Relaxed structures: Mn11Si5

One point defect at a time was put into Mn11Si5: Mn-on-Si antisite (site 3 of 3); Mn vacancy (next to 8 Mn); Si-on-Mn antisite (next to 3 Mn and 5 Si). The perfect cell has 32 atoms. Its lattice was held, and the atoms relaxed.

Mn11Si5 (Pm-3m), spin-polarized, relaxed in r2SCAN:
{"group": "Pm-3m", "cell": {"a": 5.571}, "sites": [["Mn", "3c", 0, 0.5, 0.5], ["Mn", "8g", 0.2473, 0.2473, 0.2473], ["Si", "1a", 0, 0, 0], ["Si", "1b", 0.5, 0.5, 0.5], ["Si", "3d", 0, 0, 0.5]]}

Mn11Si5 (Pm-3m), spin-polarized, relaxed in PBEsol (doubtful):
{"group": "Pm-3m", "cell": {"a": 5.559}, "sites": [["Mn", "3c", 0, 0.5, 0.5], ["Mn", "8g", 0.2481, 0.2481, 0.2481], ["Si", "1a", 0, 0, 0], ["Si", "1b", 0.5, 0.5, 0.5], ["Si", "3d", 0, 0, 0.5]]}

A neutral Mn-on-Si antisite (site 3 of 3) in Mn11Si5 (Pm-3m), 32-atom cell, spin-polarized, relaxed in r2SCAN (doubtful):
{"group": "I4/mmm", "cell": {"a": 7.879, "c": 11.142}, "sites": [["Mn", "2a", 0, 0, 0], ["Mn", "4d", 0, 0.5, 0.25], ["Mn", "8h", 0.249, 0.249, 0], ["Mn", "16n", 0, 0.2456, 0.3734], ["Mn", "16n", 0, 0.2494, 0.1281], ["Si", "2b", 0, 0, 0.5], ["Si", "4c", 0, 0.5, 0], ["Si", "4e", 0, 0, 0.245], ["Si", "8f", 0.25, 0.25, 0.25]]}

A neutral Mn-on-Si antisite (site 3 of 3) in Mn11Si5 (Pm-3m), 32-atom cell, spin-polarized, relaxed in PBEsol (doubtful):
{"group": "I4/mmm", "cell": {"a": 7.861, "c": 11.118}, "sites": [["Mn", "2a", 0, 0, 0], ["Mn", "4d", 0, 0.5, 0.25], ["Mn", "8h", 0.249, 0.249, 0], ["Mn", "16n", 0, 0.2466, 0.1249], ["Mn", "16n", 0, 0.2497, 0.3743], ["Si", "2b", 0, 0, 0.5], ["Si", "4c", 0, 0.5, 0], ["Si", "4e", 0, 0, 0.2497], ["Si", "8f", 0.25, 0.25, 0.25]]}

A neutral Mn vacancy (next to 8 Mn) in Mn11Si5 (Pm-3m), 32-atom cell, spin-polarized, relaxed in r2SCAN:
{"group": "I4/mmm", "cell": {"a": 7.879, "c": 11.142}, "sites": [["Mn", "2b", 0, 0, 0.5], ["Mn", "8f", 0.25, 0.25, 0.25], ["Mn", "16n", 0, 0.2386, 0.1182], ["Mn", "16n", 0, 0.2558, 0.374], ["Si", "4c", 0, 0.5, 0], ["Si", "4d", 0, 0.5, 0.25], ["Si", "4e", 0, 0, 0.2594], ["Si", "8h", 0.241, 0.241, 0.5]]}

A neutral Mn vacancy (next to 8 Mn) in Mn11Si5 (Pm-3m), 32-atom cell, spin-polarized, relaxed in PBEsol:
{"group": "I4/mmm", "cell": {"a": 7.861, "c": 11.118}, "sites": [["Mn", "2b", 0, 0, 0.5], ["Mn", "8f", 0.25, 0.25, 0.25], ["Mn", "16n", 0, 0.2422, 0.1194], ["Mn", "16n", 0, 0.2543, 0.3748], ["Si", "4c", 0, 0.5, 0], ["Si", "4d", 0, 0.5, 0.25], ["Si", "4e", 0, 0, 0.255], ["Si", "8h", 0.245, 0.245, 0.5]]}

A neutral Si-on-Mn antisite (next to 3 Mn and 5 Si) in Mn11Si5 (Pm-3m), 32-atom cell, spin-polarized, relaxed in r2SCAN (doubtful):
{"group": "R3m", "cell": {"a": 7.879, "c": 19.298}, "sites": [["Mn", "3a", 0, 0, 0.1285], ["Mn", "3a", 0, 0, 0.3787], ["Mn", "3a", 0, 0, 0.625], ["Mn", "9b", 0.004, 0.502, 0.9981], ["Mn", "9b", 0.0077, 0.5039, 0.1239], ["Mn", "9b", 0.0086, 0.5043, 0.5004], ["Mn", "9b", 0.0141, 0.507, 0.6228], ["Mn", "9b", 0.1669, 0.3338, 0.708], ["Mn", "9b", 0.1686, 0.3372, 0.206], ["Si", "3a", 0, 0, 0.009], ["Si", "3a", 0, 0, 0.2509], ["Si", "3a", 0, 0, 0.5035], ["Si", "3a", 0, 0, 0.7451], ["Si", "3a", 0, 0, 0.8829], ["Si", "9b", 0.0077, 0.5039, 0.7478], ["Si", "9b", 0.0185, 0.5092, 0.252]]}

A neutral Si-on-Mn antisite (next to 3 Mn and 5 Si) in Mn11Si5 (Pm-3m), 32-atom cell, spin-polarized, relaxed in PBEsol (doubtful):
{"group": "R3m", "cell": {"a": 7.861, "c": 19.257}, "sites": [["Mn", "3a", 0, 0, 0.1283], ["Mn", "3a", 0, 0, 0.3763], ["Mn", "3a", 0, 0, 0.6249], ["Mn", "9b", 0.0045, 0.5023, 0.9997], ["Mn", "9b", 0.007, 0.5035, 0.5], ["Mn", "9b", 0.0111, 0.5056, 0.6226], ["Mn", "9b", 0.167, 0.334, 0.2078], ["Mn", "9b", 0.1672, 0.3345, 0.7072], ["Mn", "9b", 0.1677, 0.3353, 0.4588], ["Si", "3a", 0, 0, 0.0078], ["Si", "3a", 0, 0, 0.2512], ["Si", "3a", 0, 0, 0.4999], ["Si", "3a", 0, 0, 0.7446], ["Si", "3a", 0, 0, 0.8769], ["Si", "9b", 0.0034, 0.5017, 0.7495], ["Si", "9b", 0.0175, 0.5088, 0.2512]]}
